Relaxed structures: P63/mmc Ti2GaN(0001) on Fd-3m LaRu2(111)

3 cells of Ti2GaN(0001) on 1 of LaRu2(111), with [01-10] along [10-1]; the film is strained by +4.5% and +4.5% in the plane and −2.5% along its normal. The learned potential PET-MAD placed the film on the substrate, for up to three pairs of terminations. DFT then relaxed up to 6 Å on each side of the interface, with the rest of the substrate held and the rest of the film rigid, and the same atoms of each slab alone.

The strained slab of P63/mmc Ti2GaN(0001) alone (6 Ga, 6 N and 12 Ti atoms), relaxed in r2SCAN+rVV10:
24
Lattice="5.4147 0 0 -2.7073 4.6892 0 0 0 24" pbc="T T F"
Ti 4.224 0.506 6.63
Ti 1.517 2.069 6.63
Ti -1.191 3.632 6.63
N 0.613 0.506 7.697
N 3.321 2.07 7.697
N 0.613 3.633 7.697
Ti 2.418 0.506 8.806
Ti -0.29 2.069 8.806
Ti 2.418 3.632 8.806
Ga 4.226 0.511 10.924
Ga 1.519 2.074 10.924
Ga -1.188 3.637 10.924
Ti 2.416 0.508 13.025
Ti -0.291 2.071 13.025
Ti 2.416 3.634 13.025
N 0.613 0.508 14.126
N 3.32 2.071 14.126
N 0.613 3.635 14.126
Ti 4.225 0.506 15.229
Ti 1.517 2.069 15.229
Ti -1.19 3.632 15.229
Ga 2.429 0.504 17.347
Ga -0.278 2.067 17.347
Ga 2.429 3.63 17.347

The interface (6 Ga, 6 La, 6 N, 12 Ru and 12 Ti atoms), relaxed in r2SCAN+rVV10:
42
Lattice="5.4147 0 0 -2.7073 4.6892 0 0 0 38.4" pbc="T T F"
La 2.704 4.685 6.692
Ru 2.702 0.001 8.204
Ru 1.372 2.322 8.2
Ru 4.055 2.333 8.204
La 2.695 4.685 9.946
Ru -0.011 3.122 10.388
La 2.7 1.561 11.025
Ru 0 1.563 12.662
Ru -1.354 3.908 12.662
Ru 1.354 3.908 12.662
La 2.699 1.574 14.354
Ru 5.403 0.017 14.752
La -0.026 3.151 15.458
Ru 4.178 0.727 17.118
Ru 1.272 0.755 17.133
Ru 2.69 3.213 17.128
La 0.014 3.125 18.944
Ru 2.733 1.553 19.016
Ga 1.431 0.671 21.032
Ga 4.144 0.888 21.035
Ga 2.599 3.122 21.032
Ti 0.014 3.123 23.039
Ti -2.691 4.683 23.214
Ti 2.719 1.558 23.293
N 0.903 1.57 24.297
N -1.775 3.13 24.297
N 0.916 4.67 24.298
Ti -0.868 1.58 25.384
Ti 1.793 3.129 25.387
Ti -0.884 4.66 25.386
Ga 2.722 1.559 27.502
Ga 0.014 3.122 27.502
Ga -2.693 4.685 27.502
Ti -0.892 1.561 29.621
Ti 1.816 3.124 29.621
Ti -0.892 4.687 29.621
N 0.912 1.562 30.702
N -1.796 3.125 30.702
N 0.912 4.689 30.702
Ti 2.717 1.558 31.77
Ti 0.009 3.121 31.77
Ti -2.698 4.684 31.77

The strained slab of P63/mmc Ti2GaN(0001) alone (6 Ga, 6 N and 12 Ti atoms), relaxed in r2SCAN+rVV10:
24
Lattice="5.4147 0 0 -2.7073 4.6892 0 0 0 24" pbc="T T F"
Ga 4.514 1.556 6.671
Ga 1.814 3.109 6.671
Ga -0.895 4.682 6.67
Ti 0.012 0 8.769
Ti 2.719 1.562 8.772
Ti 0.011 3.125 8.774
N 0.914 1.562 9.884
N -1.794 3.126 9.884
N 0.914 4.689 9.884
Ti -0.894 1.557 10.969
Ti 1.815 3.122 10.967
Ti -0.894 4.685 10.967
Ga 2.719 1.559 13.079
Ga 0.012 3.122 13.079
Ga -2.696 4.685 13.079
Ti -0.894 1.562 15.197
Ti 1.813 3.125 15.197
Ti -0.894 4.688 15.197
N 3.616 0 16.279
N 0.909 1.563 16.279
N -1.798 3.126 16.279
Ti 2.714 1.558 17.347
Ti 0.006 3.121 17.347
Ti -2.701 4.684 17.347

The interface (6 Ga, 6 La, 6 N, 12 Ru and 12 Ti atoms), relaxed in r2SCAN+rVV10:
42
Lattice="5.4147 0 0 -2.7073 4.6892 0 0 0 38.4" pbc="T T F"
La 2.704 4.685 6.529
Ru 2.702 0.001 8.041
Ru 1.372 2.322 8.037
Ru 4.055 2.333 8.041
La 2.695 4.685 9.783
Ru -0.011 3.122 10.225
La 2.7 1.561 10.862
Ru 0 1.563 12.499
Ru -1.354 3.908 12.499
Ru 1.354 3.908 12.499
La 2.63 1.624 14.121
Ru 5.283 0.107 14.674
La -0.104 3.214 15.207
Ru 4.27 0.696 16.878
Ru 1.424 0.912 16.974
Ru 2.625 3.024 16.978
La -0.112 3.227 18.473
Ru 2.685 1.65 19.345
Ti 1.781 3.157 21.229
Ti 1.814 0.251 21.25
Ti 4.311 1.735 21.268
N 3.522 0.167 22.404
N 0.837 1.723 22.381
N -1.887 3.274 22.387
Ti -0.076 0.156 23.446
Ti 2.622 1.729 23.55
Ti -0.078 3.284 23.474
Ga 1.726 0.164 25.596
Ga -0.981 1.727 25.596
Ga 1.726 3.29 25.596
Ti -0.084 0.161 27.697
Ti 2.624 1.724 27.697
Ti -0.084 3.287 27.697
N 3.528 0.161 28.798
N 0.82 1.724 28.798
N -1.887 3.287 28.798
Ti 1.725 0.159 29.901
Ti -0.982 1.722 29.901
Ti 1.725 3.285 29.901
Ga -0.07 0.157 32.02
Ga 2.637 1.72 32.02
Ga -0.071 3.283 32.02
